Relaxed structures from a DFT study of interstitial H in amorphous In-Zn oxide (In:Zn = 1:1)

They can include metastable forms and reference structures, such as a clean host or a free molecule. Learned potentials proposed many of the starting structures, and made any amorphous part.

A periodic cell (HIn36O90Zn36, charge +1), relaxed in r2SCAN:
163
Lattice="12.7836 0 0 0 12.7836 0 0 0 12.7836" pbc="T T T"
O 8.203 5.293 0.195
O 5.352 6.989 0.186
O 2.326 3.687 0.419
In 7.559 7.287 0.437
Zn 8.694 0.81 0.458
Zn 6.046 2.466 0.47
In 10.36 5.6 0.456
O 10.743 1.038 0.593
Zn 1.02 2.255 0.59
O 9.722 7.699 0.56
In 4.14 12.499 0.56
Zn 5.547 9.738 0.791
Zn 1.541 10.304 0.755
O 7.931 2.624 1.006
O 2.334 6.705 0.97
O 10.759 10.494 1.14
In 11.594 8.505 1.298
Zn 10.759 2.837 1.368
O 5.491 4.081 1.533
In 8.664 10.517 1.464
O 12.022 6.38 1.587
O 7.207 9.065 1.552
In 11.936 12.388 1.585
O 12.583 3.461 1.698
In 1.167 5.107 1.669
O 4.166 8.839 1.847
O 2.716 11.411 1.872
O 5.528 11.573 1.972
O 8.474 12.527 1.995
O 0.761 0.924 2.054
O 3.833 1.197 2.055
In 7.722 4.43 2.147
Zn 5.125 7.02 2.159
O 0.656 9.266 2.2
O 9.958 4.401 2.261
In 3.876 3.225 2.517
O 7.071 6.547 2.564
In 2.33 7.923 2.725
O 2.079 3.835 3.176
In 2.341 0.221 3.266
In 5.743 0.488 3.297
In 4.227 10.422 3.25
Zn 7.229 8.332 3.502
O 11.078 8.478 3.51
O 11.503 11.768 3.522
In 0.332 2.583 3.607
O 1.082 6.437 3.619
O 4.031 6.781 3.732
O 8.667 10.208 3.723
Zn 12.334 10.019 3.758
In 9.417 12.304 3.781
O 11.017 1.903 3.873
O 5.366 2.435 3.907
In 11.766 6.546 3.859
O 8.108 4.001 4.166
In 10.188 3.791 4.375
O 2.899 9.205 4.423
O 5.742 9.374 4.38
O 4.083 12.279 4.36
O 7.295 12.676 4.563
O 1.337 1.17 4.824
Zn 4.31 5.289 4.845
Zn 9.728 8.928 4.826
Zn 7.045 10.717 4.865
O 12.464 4.196 4.951
Zn 8.026 5.872 5.033
O 10.122 5.86 4.998
Zn 6.606 3.225 5.119
Zn 4.464 8.121 5.244
O 8.062 7.859 5.325
O 6.093 5.164 5.404
In 1.309 5.507 5.512
Zn 11.043 1.173 5.697
O 2.97 4.32 5.677
O 12.763 10.074 5.678
Zn 1.928 10.2 5.684
O 9.783 12.451 5.791
O 12.498 6.897 6.022
Zn 4.133 12.657 6.267
O 10.349 2.921 6.42
Zn 11.244 11.17 6.362
O 2.39 11.791 6.642
In 7.865 0.129 6.696
O 7.229 2.293 6.717
O 7.451 10.762 6.75
Zn 10.717 6.365 6.847
O 10.216 9.488 6.759
In 1.325 0.832 6.93
Zn 12.068 3.679 6.926
Zn 0.207 8.535 6.932
O 12.077 0.136 7.048
O 8.175 5.057 7.049
O 4.685 7.252 6.969
O 5.787 12.77 7.207
In 8.11 8.86 7.271
O 3.481 1.518 7.359
In 6.05 5.659 7.421
O 2.11 9.005 7.426
H 8.632 5.794 7.517
O 0.867 2.846 7.586
In 2.857 3.633 7.641
Zn 5.548 1.923 7.678
O 2.012 5.779 7.717
In 8.824 3.063 7.862
O 4.954 3.968 8.014
O 9.308 7.211 8.117
O 11.508 5.11 8.173
O 9.15 0.949 8.271
Zn 2.323 10.792 8.298
Zn 6.059 11.13 8.337
In 3.176 7.504 8.421
Zn 11.148 0.704 8.632
Zn 10.588 8.725 8.63
O 12.403 8.093 8.819
O 6.799 9.267 8.891
In 0.419 6.066 9.047
O 4.118 11.373 9.034
O 1.464 0.573 9.159
O 6.617 6.021 9.371
In 3.542 0.732 9.504
O 5.4 1.675 9.67
O 11.476 2.311 9.655
Zn 0.741 2.483 9.704
O 8.906 4.06 9.704
O 2.871 3.014 9.808
Zn 8.549 6.149 9.795
O 7.275 11.934 9.781
O 1.275 10.653 9.891
Zn 9 0.066 10.043
Zn 6.107 7.759 10.005
In 4.918 3.774 10.087
O 4.241 8.251 10.141
In 11.036 4.302 10.203
O 1.827 7.153 10.229
O 9.833 9.602 10.166
O 0.422 4.487 10.443
O 10.962 12.499 10.466
In 0.692 8.848 10.64
In 7.626 10.087 10.774
In 3.807 10.321 10.826
Zn 6.517 0.582 10.879
O 10.257 6.153 10.952
In 0.989 12.424 11.02
O 3.852 5.287 11.228
O 7.73 7.955 11.223
O 8.373 1.349 11.382
Zn 2.177 4.203 11.359
Zn 10.003 8.02 11.355
Zn 11.293 1.512 11.524
O 3.119 12.353 11.491
O 0.512 1.591 11.641
O 6.24 3.718 11.636
In 8.347 3.463 11.734
In 10.835 10.794 11.738
O 5.633 10.363 11.81
O 11.878 8.832 11.929
In 3.322 7.265 11.957
O 2.405 9.272 12.088
O 10.489 3.638 12.203
O 8.745 11.115 12.216
O 5.655 0.807 12.549
Zn 5.243 5.096 12.652
O 0.117 11.463 12.66

A periodic cell (HIn36O90Zn36, charge +1), relaxed in HSE06:
163
Lattice="12.7836 0 0 0 12.7836 0 0 0 12.7836" pbc="T T T"
O 8.192 5.3 0.197
O 5.343 6.983 0.183
O 2.266 3.721 0.378
In 7.551 7.289 0.433
Zn 8.707 0.84 0.484
Zn 6.047 2.479 0.47
In 10.349 5.605 0.46
O 10.752 1.052 0.593
Zn 1.011 2.265 0.592
O 9.726 7.686 0.559
In 4.11 12.525 0.58
Zn 1.542 10.3 0.744
Zn 5.566 9.762 0.812
O 7.924 2.642 1.009
O 2.336 6.716 0.969
O 10.775 10.472 1.124
In 11.605 8.493 1.281
Zn 10.783 2.858 1.363
In 8.697 10.499 1.439
O 7.23 9.071 1.541
O 5.475 4.075 1.552
O 12.017 6.38 1.583
In 11.93 12.396 1.573
O 12.593 3.477 1.727
In 1.189 5.103 1.664
O 4.159 8.854 1.845
O 2.701 11.425 1.874
O 5.495 11.588 1.978
O 8.514 12.493 1.984
O 0.75 0.924 2.056
O 3.821 1.206 2.083
In 7.731 4.445 2.141
Zn 5.12 7.033 2.156
O 0.664 9.249 2.186
O 9.952 4.411 2.255
In 3.921 3.21 2.604
O 7.066 6.558 2.551
In 2.331 7.917 2.726
O 2.105 3.819 3.157
In 4.205 10.422 3.244
In 2.326 0.227 3.261
In 5.717 0.458 3.331
Zn 7.243 8.345 3.494
O 11.086 8.473 3.502
O 11.487 11.763 3.492
In 0.346 2.594 3.614
O 1.089 6.423 3.611
O 4.029 6.798 3.735
Zn 12.335 10.017 3.738
O 8.664 10.183 3.719
In 11.783 6.557 3.841
In 9.404 12.251 3.78
O 11.043 1.944 3.875
O 5.393 2.402 3.932
O 8.119 4.021 4.156
In 10.196 3.803 4.366
O 2.888 9.218 4.417
O 5.735 9.384 4.364
O 4.057 12.267 4.365
O 7.288 12.658 4.556
O 1.34 1.169 4.82
Zn 9.739 8.915 4.827
Zn 4.316 5.353 4.906
Zn 7.046 10.702 4.877
O 12.49 4.187 4.971
O 10.151 5.857 4.977
Zn 6.635 3.23 5.124
Zn 8.037 5.873 5.052
Zn 4.46 8.145 5.241
O 8.067 7.862 5.332
O 6.098 5.153 5.433
In 1.304 5.504 5.509
Zn 11.026 1.184 5.682
O 2.97 4.345 5.688
O 12.767 10.077 5.662
Zn 1.931 10.206 5.702
O 9.775 12.461 5.769
O 12.515 6.898 6.004
Zn 4.119 12.655 6.277
O 10.342 2.928 6.417
Zn 11.254 11.181 6.358
In 7.862 0.127 6.684
O 7.227 2.287 6.733
O 2.378 11.797 6.67
Zn 10.738 6.353 6.835
O 10.222 9.501 6.758
O 7.471 10.764 6.753
In 1.316 0.831 6.927
Zn 12.071 3.671 6.933
Zn 0.217 8.534 6.921
O 12.07 0.151 7.042
O 4.659 7.217 6.953
O 8.185 5.056 7.053
O 5.788 12.758 7.205
In 8.133 8.868 7.271
O 3.484 1.522 7.361
In 6.047 5.645 7.439
O 2.117 9.007 7.437
H 8.637 5.799 7.506
O 0.877 2.831 7.582
In 2.855 3.631 7.638
Zn 5.548 1.912 7.697
O 2.005 5.781 7.722
In 8.829 3.055 7.856
O 4.943 3.974 8.052
O 9.326 7.217 8.086
O 11.515 5.106 8.173
O 9.138 0.942 8.263
Zn 2.294 10.791 8.329
Zn 6.075 11.135 8.35
In 3.171 7.498 8.416
Zn 11.135 0.698 8.637
Zn 10.602 8.721 8.627
O 12.413 8.078 8.806
O 6.828 9.275 8.885
In 0.417 6.067 9.039
O 4.101 11.357 9.052
O 1.476 0.559 9.164
O 6.656 6.062 9.34
In 3.533 0.706 9.484
O 5.363 1.654 9.685
O 11.478 2.309 9.661
Zn 0.741 2.471 9.704
O 8.914 4.033 9.699
O 2.849 3.023 9.796
Zn 8.575 6.132 9.759
O 7.262 11.932 9.81
O 1.169 10.664 9.873
Zn 6.122 7.774 10.004
Zn 8.977 0.084 10.053
In 4.874 3.737 10.112
O 4.24 8.24 10.127
In 11.034 4.296 10.206
O 1.823 7.154 10.225
O 9.848 9.588 10.165
O 0.397 4.502 10.425
O 10.931 12.493 10.466
In 0.695 8.843 10.628
In 7.642 10.086 10.776
In 3.851 10.307 10.841
Zn 6.498 0.581 10.909
O 10.245 6.147 10.933
In 1.012 12.412 11.031
O 3.849 5.287 11.224
O 7.726 7.98 11.243
Zn 2.149 4.237 11.333
O 8.348 1.361 11.4
Zn 9.995 8.011 11.36
Zn 11.306 1.48 11.514
O 3.123 12.321 11.504
O 0.518 1.566 11.641
O 6.232 3.723 11.626
In 8.341 3.471 11.735
In 10.848 10.781 11.722
O 5.658 10.336 11.81
O 11.894 8.83 11.922
In 3.321 7.263 11.95
O 2.415 9.278 12.056
O 10.473 3.666 12.207
O 8.772 11.091 12.206
O 5.612 0.824 12.564
Zn 5.226 5.089 12.661
O 0.111 11.471 12.661

A periodic cell (HIn36O90Zn36, charge -1), relaxed in r2SCAN:
163
Lattice="12.7836 0 0 0 12.7836 0 0 0 12.7836" pbc="T T T"
O 8.197 5.266 0.203
O 5.329 6.944 0.19
O 2.175 3.742 0.284
In 10.344 5.585 0.366
Zn 8.671 0.771 0.471
Zn 1.003 2.249 0.538
In 7.516 7.257 0.46
O 10.734 1.003 0.598
Zn 5.966 2.466 0.579
O 9.688 7.695 0.568
In 4.136 12.534 0.592
Zn 1.554 10.309 0.722
Zn 5.578 9.722 0.839
O 12.175 6.355 0.927
O 2.466 6.672 0.97
O 7.891 2.601 1.058
In 11.635 8.387 1.234
O 10.813 10.426 1.155
Zn 10.707 2.832 1.319
In 1.064 5.129 1.458
In 8.73 10.47 1.526
In 11.95 12.347 1.548
O 7.224 9.048 1.624
O 12.539 3.395 1.676
O 5.4 4.046 1.663
O 4.174 8.828 1.873
O 2.726 11.423 1.859
O 0.792 0.89 2.013
O 5.528 11.582 1.995
O 8.496 12.507 2.015
O 3.874 1.27 2.135
O 0.665 9.246 2.144
In 7.727 4.429 2.163
O 9.98 4.42 2.246
Zn 5.001 6.924 2.158
O 6.965 6.482 2.515
In 2.3 7.908 2.686
In 3.946 3.251 2.95
O 2.018 3.858 3.147
In 2.371 0.222 3.264
In 5.789 0.45 3.345
O 0.882 6.401 3.32
In 4.23 10.422 3.251
In 0.238 2.456 3.513
Zn 7.168 8.212 3.497
O 11.134 8.393 3.507
O 11.594 11.763 3.509
Zn 12.341 9.99 3.703
O 8.797 10.296 3.732
O 3.892 6.727 3.758
In 9.51 12.405 3.776
O 10.922 1.785 3.88
O 5.443 2.352 4.091
O 8.166 3.995 4.168
In 10.236 3.775 4.348
In 11.862 6.677 4.381
O 2.841 9.247 4.385
O 5.741 9.368 4.391
O 4.089 12.263 4.383
O 7.343 12.634 4.58
O 1.35 1.187 4.798
O 12.466 4.098 4.849
Zn 9.752 8.958 4.811
Zn 7.149 10.651 4.834
In 1.552 5.173 4.91
Zn 8.092 5.845 5.112
O 8.18 7.824 5.134
Zn 6.693 3.264 5.214
O 10.201 5.787 5.205
Zn 4.375 8.224 5.243
Zn 4.405 5.603 5.264
O 6.214 5.171 5.441
O 3.179 4.189 5.606
O 12.752 9.93 5.657
Zn 1.9 10.202 5.711
Zn 11.043 1.153 5.786
O 9.824 12.401 5.807
O 0.368 6.666 6.027
Zn 4.152 12.636 6.297
O 10.427 2.902 6.415
Zn 11.256 11.083 6.37
O 2.385 11.79 6.646
In 7.888 0.049 6.707
O 7.284 2.188 6.717
O 7.45 10.69 6.748
O 4.439 7.042 6.754
O 10.183 9.444 6.75
In 1.35 0.85 6.925
Zn 12.141 3.774 6.853
Zn 0.363 8.389 6.915
O 12.126 0.062 7.056
O 8.319 4.953 7.128
Zn 10.013 5.974 7.192
H 6.721 7.468 7.224
O 5.803 12.727 7.237
In 8.011 8.762 7.296
O 3.516 1.508 7.358
O 0.906 2.863 7.532
In 6.309 5.681 7.493
O 2.201 9.02 7.467
In 2.938 3.638 7.637
Zn 5.599 1.912 7.693
In 8.86 3.014 7.848
O 5.081 3.973 7.961
O 2.247 5.612 8.006
O 11.475 5.092 8.167
O 9.194 0.894 8.261
Zn 2.324 10.809 8.331
O 9.237 7.325 8.367
In 3.211 7.431 8.427
Zn 6.059 11.131 8.39
Zn 11.185 0.638 8.64
Zn 10.604 8.735 8.614
O 12.422 8.055 8.741
In 0.451 6.025 8.937
O 6.744 9.347 9.021
O 1.485 0.602 9.149
O 4.094 11.419 9.073
In 3.561 0.818 9.548
O 11.462 2.282 9.618
Zn 0.719 2.487 9.65
O 6.505 5.873 9.59
O 5.45 1.729 9.678
O 8.876 3.969 9.742
Zn 8.5 6.027 9.749
O 2.956 3.002 9.793
O 1.147 10.674 9.838
O 7.271 11.975 9.825
In 5.04 3.92 10.048
Zn 6.148 7.738 10.042
Zn 9.003 0.077 10.051
O 4.254 8.24 10.124
In 11.02 4.275 10.188
O 9.825 9.626 10.169
O 1.785 7.147 10.252
O 0.396 4.448 10.353
O 10.955 12.489 10.482
In 0.664 8.835 10.588
In 7.625 10.125 10.826
In 3.849 10.329 10.839
Zn 6.509 0.63 10.905
O 10.188 6.112 10.932
In 0.984 12.422 10.993
Zn 2.174 4.218 11.228
O 3.844 5.289 11.222
O 7.705 8.003 11.292
Zn 9.928 7.995 11.318
O 8.371 1.335 11.414
Zn 11.262 1.513 11.514
O 3.109 12.374 11.513
O 0.478 1.569 11.607
O 6.171 3.688 11.745
In 10.834 10.764 11.737
In 8.285 3.439 11.766
In 3.314 7.267 11.918
O 11.852 8.838 11.869
O 5.627 10.396 11.879
O 2.411 9.3 12.046
O 10.453 3.562 12.172
O 8.76 11.111 12.283
O 5.664 0.808 12.593
O 0.133 11.453 12.642
Zn 5.075 5.026 12.762

A periodic cell (HIn36O90Zn36, charge -1), relaxed in HSE06:
163
Lattice="12.7836 0 0 0 12.7836 0 0 0 12.7836" pbc="T T T"
O 8.198 5.274 0.198
O 5.328 6.959 0.184
O 2.16 3.751 0.291
In 10.343 5.593 0.352
Zn 8.692 0.802 0.493
Zn 0.995 2.25 0.548
In 7.519 7.261 0.458
O 10.749 1.019 0.598
Zn 5.995 2.484 0.558
O 9.696 7.687 0.563
In 4.122 12.546 0.609
Zn 1.552 10.309 0.721
O 12.172 6.354 0.911
Zn 5.586 9.729 0.856
O 2.463 6.681 0.964
O 7.905 2.625 1.054
O 10.823 10.41 1.144
In 11.644 8.38 1.217
Zn 10.731 2.856 1.315
In 1.062 5.139 1.451
In 8.752 10.453 1.507
In 11.934 12.351 1.544
O 5.399 4.054 1.635
O 7.242 9.05 1.612
O 12.556 3.41 1.694
O 4.167 8.836 1.88
O 2.714 11.431 1.87
O 0.771 0.888 2.026
O 5.5 11.6 2.012
O 8.547 12.478 2.001
O 3.835 1.261 2.14
O 0.667 9.228 2.135
In 7.756 4.446 2.155
O 9.987 4.44 2.24
Zn 5 6.93 2.154
O 6.967 6.487 2.498
In 2.303 7.902 2.683
In 3.949 3.243 2.881
O 2.043 3.853 3.152
In 2.35 0.223 3.265
O 0.883 6.392 3.301
In 4.211 10.424 3.25
In 5.746 0.439 3.381
In 0.247 2.464 3.521
Zn 7.183 8.219 3.489
O 11.136 8.382 3.509
O 11.566 11.752 3.489
Zn 12.335 9.981 3.693
O 8.779 10.264 3.726
O 3.887 6.725 3.76
In 9.484 12.338 3.782
O 10.952 1.833 3.877
O 5.443 2.362 4.042
O 8.178 4.011 4.156
In 10.246 3.792 4.343
In 11.878 6.683 4.374
O 2.832 9.255 4.379
O 5.73 9.369 4.372
O 4.061 12.259 4.39
O 7.321 12.616 4.571
O 1.339 1.176 4.799
Zn 9.75 8.94 4.82
Zn 7.136 10.634 4.848
O 12.487 4.098 4.857
In 1.552 5.171 4.884
Zn 8.093 5.839 5.133
O 8.174 7.815 5.138
Zn 6.696 3.259 5.185
O 10.227 5.787 5.197
Zn 4.365 8.222 5.225
Zn 4.404 5.609 5.284
O 6.21 5.158 5.463
O 3.151 4.23 5.649
O 12.754 9.931 5.65
Zn 1.9 10.197 5.729
Zn 11.031 1.164 5.76
O 9.809 12.417 5.792
O 0.391 6.679 5.99
Zn 4.132 12.635 6.313
O 10.427 2.913 6.416
Zn 11.261 11.094 6.369
In 7.876 0.049 6.692
O 7.271 2.188 6.708
O 10.185 9.458 6.749
O 2.367 11.795 6.666
O 4.437 7.058 6.758
O 7.461 10.688 6.754
In 1.34 0.85 6.929
Zn 12.149 3.776 6.857
Zn 0.37 8.378 6.915
O 12.113 0.08 7.051
O 8.326 4.953 7.133
Zn 10.036 5.962 7.189
H 6.707 7.469 7.222
O 5.801 12.72 7.232
In 8.005 8.757 7.304
O 3.51 1.514 7.365
O 0.912 2.851 7.542
In 6.314 5.671 7.501
O 2.2 9.022 7.483
Zn 5.592 1.908 7.7
In 2.926 3.649 7.653
In 8.854 3.009 7.828
O 5.069 3.979 7.983
O 2.248 5.621 8.059
O 11.499 5.095 8.179
O 9.173 0.895 8.252
O 9.245 7.327 8.343
In 3.214 7.436 8.423
Zn 2.31 10.812 8.354
Zn 6.069 11.137 8.406
Zn 11.164 0.641 8.641
Zn 10.611 8.734 8.604
O 12.432 8.044 8.744
In 0.456 6.028 8.979
O 6.76 9.349 9.028
O 4.083 11.41 9.093
O 1.495 0.586 9.16
In 3.553 0.81 9.536
O 11.47 2.276 9.631
O 6.527 5.882 9.575
O 5.425 1.713 9.684
Zn 0.722 2.476 9.658
O 8.896 3.947 9.726
Zn 8.516 6.008 9.712
O 2.95 2.997 9.797
O 1.107 10.681 9.844
O 7.26 11.972 9.852
Zn 6.154 7.738 10.044
Zn 8.982 0.092 10.055
In 5.017 3.895 10.053
O 4.249 8.23 10.117
In 11.024 4.265 10.187
O 9.838 9.612 10.168
O 1.776 7.157 10.282
O 0.389 4.446 10.367
O 10.924 12.48 10.481
In 0.668 8.842 10.589
In 7.63 10.121 10.829
Zn 6.495 0.632 10.928
O 10.187 6.101 10.919
In 3.874 10.321 10.853
In 1.015 12.412 11.014
Zn 2.177 4.22 11.235
O 3.853 5.286 11.217
O 7.702 8.016 11.306
Zn 9.916 7.987 11.316
O 8.355 1.345 11.427
Zn 11.28 1.482 11.508
O 3.12 12.359 11.53
O 0.492 1.549 11.614
O 6.192 3.694 11.713
In 10.836 10.753 11.725
In 8.3 3.447 11.755
In 3.309 7.265 11.913
O 11.866 8.847 11.867
O 5.636 10.382 11.886
O 2.425 9.309 12.037
O 10.449 3.582 12.171
O 8.777 11.078 12.274
O 5.636 0.822 12.609
O 0.127 11.466 12.649
Zn 5.118 5.046 12.732

A periodic cell (HIn36O90Zn36, charge +1), relaxed in r2SCAN:
163
Lattice="12.7836 0 0 0 12.7836 0 0 0 12.7836" pbc="T T T"
O 8.183 5.259 0.223
O 5.343 6.927 0.21
O 2.158 3.751 0.262
In 10.33 5.56 0.408
Zn 8.661 0.72 0.478
Zn 0.975 2.259 0.497
In 7.516 7.25 0.463
O 10.713 1 0.581
Zn 5.929 2.443 0.605
O 9.701 7.695 0.551
In 4.064 12.56 0.593
Zn 1.516 10.307 0.714
Zn 5.568 9.754 0.811
O 12.164 6.355 0.915
O 2.477 6.664 0.99
O 7.859 2.562 1.1
O 10.823 10.403 1.165
Zn 10.706 2.796 1.349
In 11.654 8.376 1.29
In 1.064 5.139 1.456
In 8.74 10.399 1.475
O 12.528 3.421 1.64
O 7.202 9.031 1.589
In 11.932 12.362 1.569
O 5.405 4.049 1.676
O 4.173 8.826 1.858
O 2.684 11.425 1.858
O 0.774 0.909 1.994
O 5.482 11.577 1.96
O 8.493 12.42 1.986
O 3.849 1.283 2.137
In 7.693 4.421 2.183
O 9.954 4.398 2.232
Zn 5.027 6.959 2.183
O 0.665 9.25 2.168
O 6.998 6.503 2.581
In 2.31 7.913 2.695
In 3.939 3.26 2.959
O 2.018 3.88 3.149
In 4.204 10.417 3.233
In 2.337 0.226 3.26
In 5.748 0.447 3.311
O 0.894 6.423 3.336
In 0.254 2.504 3.484
Zn 7.176 8.253 3.524
O 11.556 11.742 3.525
O 11.129 8.357 3.551
Zn 12.337 9.975 3.72
O 8.72 10.179 3.721
O 10.965 1.835 3.797
O 3.923 6.747 3.807
In 9.449 12.29 3.762
O 5.43 2.344 4.083
O 8.164 3.992 4.177
In 10.239 3.788 4.322
In 11.881 6.636 4.425
O 2.862 9.224 4.403
O 5.723 9.364 4.378
O 4.063 12.259 4.364
O 7.313 12.625 4.535
O 1.329 1.213 4.787
O 12.462 4.174 4.823
Zn 9.733 8.908 4.824
Zn 7.071 10.676 4.803
In 1.594 5.189 4.91
Zn 8.088 5.84 5.105
Zn 6.696 3.223 5.188
O 10.154 5.81 5.203
Zn 4.471 5.633 5.274
O 8.074 7.833 5.32
Zn 4.397 8.228 5.291
O 6.251 5.145 5.504
O 3.239 4.225 5.606
Zn 11.085 1.125 5.652
O 12.775 9.933 5.661
Zn 1.915 10.233 5.674
O 9.805 12.419 5.768
O 0.384 6.637 6.08
O 10.472 2.873 6.347
Zn 11.285 11.122 6.336
Zn 4.14 12.647 6.271
O 2.379 11.794 6.646
In 7.867 0.053 6.666
O 7.264 2.171 6.704
O 10.195 9.51 6.726
O 7.396 10.735 6.711
Zn 12.145 3.793 6.822
In 1.335 0.855 6.908
O 4.758 7.101 6.884
Zn 0.423 8.398 6.894
O 12.111 0.085 7.011
O 8.339 4.891 7.193
Zn 9.98 5.964 7.204
O 5.783 12.731 7.224
In 8.079 8.89 7.255
O 3.494 1.502 7.354
O 2.284 8.974 7.418
O 0.901 2.886 7.518
In 6.318 5.545 7.542
In 2.942 3.618 7.624
Zn 5.598 1.876 7.727
In 8.921 2.921 7.743
O 2.313 5.622 7.95
O 5.081 3.911 8.068
O 9.186 0.854 8.238
O 11.445 5.097 8.16
O 9.207 7.414 8.257
Zn 2.35 10.759 8.297
In 3.278 7.412 8.425
Zn 6.034 11.124 8.374
Zn 11.183 0.645 8.607
Zn 10.658 8.775 8.561
O 12.45 8.062 8.718
In 0.481 6.025 8.843
O 6.763 9.262 8.909
O 1.422 0.595 9.123
O 4.1 11.383 9.067
In 3.504 0.748 9.516
H 8.063 4.499 9.51
O 6.701 5.982 9.509
O 11.365 2.326 9.586
Zn 0.68 2.49 9.632
O 5.399 1.621 9.709
O 8.694 3.786 9.736
O 2.887 2.961 9.8
O 1.208 10.655 9.834
O 7.279 11.918 9.802
Zn 8.508 6.664 9.931
Zn 8.994 0.072 10.04
Zn 6.055 7.762 10.046
In 4.902 3.714 10.144
O 4.222 8.246 10.146
In 11.02 4.321 10.179
O 1.801 7.106 10.226
O 9.881 9.55 10.183
O 0.383 4.47 10.293
O 10.962 12.489 10.446
In 0.718 8.812 10.568
In 7.661 10.078 10.78
Zn 6.489 0.534 10.933
O 10.153 6.125 10.893
In 3.822 10.339 10.86
In 0.939 12.42 10.967
Zn 2.119 4.265 11.219
O 3.847 5.272 11.213
O 7.66 7.97 11.255
O 8.346 1.291 11.43
Zn 10.215 8.006 11.399
Zn 11.224 1.52 11.49
O 3.071 12.365 11.502
O 0.433 1.583 11.565
In 10.866 10.783 11.741
O 6.162 3.676 11.755
O 5.659 10.329 11.81
In 8.259 3.38 11.869
In 3.308 7.252 11.937
O 11.949 8.863 11.91
O 10.414 3.583 12.133
O 2.406 9.281 12.064
O 8.786 11.069 12.241
O 5.622 0.797 12.597
O 0.105 11.477 12.639
Zn 5.072 5.023 12.766

A periodic cell (HIn36O90Zn36, charge +1), relaxed in HSE06:
163
Lattice="12.7836 0 0 0 12.7836 0 0 0 12.7836" pbc="T T T"
O 8.18 5.268 0.218
O 5.347 6.945 0.199
O 2.152 3.752 0.284
In 10.326 5.567 0.403
In 7.523 7.258 0.449
Zn 8.68 0.755 0.503
Zn 0.968 2.258 0.514
O 9.71 7.685 0.548
O 10.726 1.016 0.585
Zn 5.963 2.459 0.576
In 4.05 12.568 0.608
Zn 1.517 10.305 0.713
Zn 5.579 9.761 0.826
O 12.159 6.352 0.904
O 2.47 6.674 0.981
O 7.877 2.589 1.092
O 10.834 10.383 1.153
In 11.665 8.367 1.279
Zn 10.728 2.819 1.352
In 1.061 5.148 1.451
In 8.765 10.385 1.451
O 5.413 4.058 1.642
O 7.225 9.036 1.567
In 11.915 12.363 1.566
O 12.545 3.434 1.662
O 4.168 8.834 1.863
O 2.672 11.432 1.869
O 0.75 0.902 2.011
O 5.455 11.593 1.975
O 8.547 12.392 1.973
O 3.807 1.269 2.139
In 7.715 4.442 2.174
O 9.959 4.42 2.23
Zn 5.035 6.971 2.177
O 0.671 9.23 2.161
O 7.004 6.516 2.562
In 2.316 7.903 2.693
In 3.937 3.251 2.865
O 2.042 3.872 3.16
In 4.186 10.417 3.232
In 2.314 0.225 3.264
In 5.702 0.437 3.344
O 0.896 6.409 3.316
In 0.262 2.51 3.496
Zn 7.202 8.268 3.513
O 11.53 11.726 3.504
O 11.135 8.344 3.551
Zn 12.338 9.964 3.712
O 8.704 10.146 3.716
O 10.985 1.883 3.8
O 3.926 6.745 3.805
In 9.426 12.227 3.767
O 5.424 2.359 4.021
O 8.17 4.012 4.164
In 10.244 3.806 4.32
In 11.894 6.637 4.417
O 2.858 9.228 4.398
O 5.717 9.364 4.357
O 4.034 12.253 4.372
O 7.29 12.61 4.521
O 1.314 1.198 4.791
O 12.476 4.173 4.831
Zn 9.739 8.893 4.829
Zn 7.058 10.664 4.817
In 1.589 5.185 4.888
Zn 8.089 5.837 5.13
Zn 6.69 3.223 5.15
O 10.176 5.81 5.203
Zn 4.463 5.626 5.282
O 8.076 7.834 5.332
Zn 4.401 8.22 5.27
O 6.244 5.136 5.517
Zn 11.062 1.14 5.637
O 3.201 4.268 5.664
O 12.78 9.931 5.655
Zn 1.919 10.221 5.695
O 9.787 12.436 5.75
O 0.406 6.649 6.036
Zn 11.296 11.135 6.333
Zn 4.114 12.642 6.288
O 10.464 2.89 6.351
In 7.852 0.059 6.647
O 7.242 2.17 6.684
O 10.201 9.526 6.727
O 7.414 10.742 6.715
O 2.358 11.795 6.667
Zn 12.149 3.797 6.83
In 1.322 0.855 6.915
O 4.741 7.095 6.882
Zn 0.43 8.381 6.896
O 12.094 0.104 7.009
O 8.334 4.894 7.196
Zn 9.993 5.95 7.213
O 5.777 12.723 7.216
In 8.1 8.903 7.256
O 3.483 1.508 7.364
O 2.279 8.976 7.439
O 0.899 2.871 7.532
In 6.302 5.527 7.544
In 2.92 3.627 7.648
Zn 5.582 1.871 7.727
In 8.896 2.921 7.715
O 2.298 5.627 8.02
O 5.064 3.91 8.09
O 9.159 0.866 8.227
O 11.468 5.101 8.179
O 9.224 7.423 8.238
Zn 2.329 10.763 8.324
In 3.273 7.411 8.419
Zn 6.045 11.134 8.387
Zn 11.158 0.653 8.611
Zn 10.675 8.773 8.558
O 12.466 8.048 8.725
In 0.482 6.027 8.912
O 6.79 9.271 8.904
O 1.434 0.58 9.136
O 4.088 11.373 9.085
In 3.498 0.737 9.505
H 8.086 4.491 9.492
O 6.712 6.005 9.476
O 11.377 2.321 9.608
Zn 0.681 2.478 9.648
O 5.375 1.607 9.712
O 8.707 3.776 9.717
O 2.879 2.953 9.81
O 1.146 10.664 9.833
O 7.269 11.912 9.828
Zn 8.516 6.677 9.909
Zn 8.971 0.088 10.041
Zn 6.061 7.773 10.03
O 4.217 8.234 10.132
In 4.881 3.69 10.15
In 11.022 4.311 10.184
O 9.899 9.537 10.184
O 0.374 4.465 10.328
O 1.791 7.116 10.272
O 10.927 12.483 10.445
In 0.727 8.823 10.576
In 7.676 10.069 10.778
O 10.155 6.117 10.879
In 3.856 10.329 10.871
Zn 6.477 0.537 10.952
In 0.971 12.411 10.989
Zn 2.127 4.258 11.238
O 3.855 5.264 11.213
O 7.668 7.969 11.248
O 8.329 1.3 11.443
Zn 10.233 7.996 11.401
Zn 11.244 1.487 11.488
O 3.084 12.343 11.517
O 0.449 1.56 11.579
O 6.185 3.68 11.716
In 10.873 10.774 11.726
O 5.677 10.302 11.812
In 8.275 3.388 11.858
In 3.305 7.248 11.933
O 11.962 8.867 11.908
O 10.408 3.605 12.138
O 2.424 9.295 12.05
O 8.806 11.036 12.228
O 5.595 0.808 12.61
O 0.096 11.485 12.642
Zn 5.126 5.046 12.73
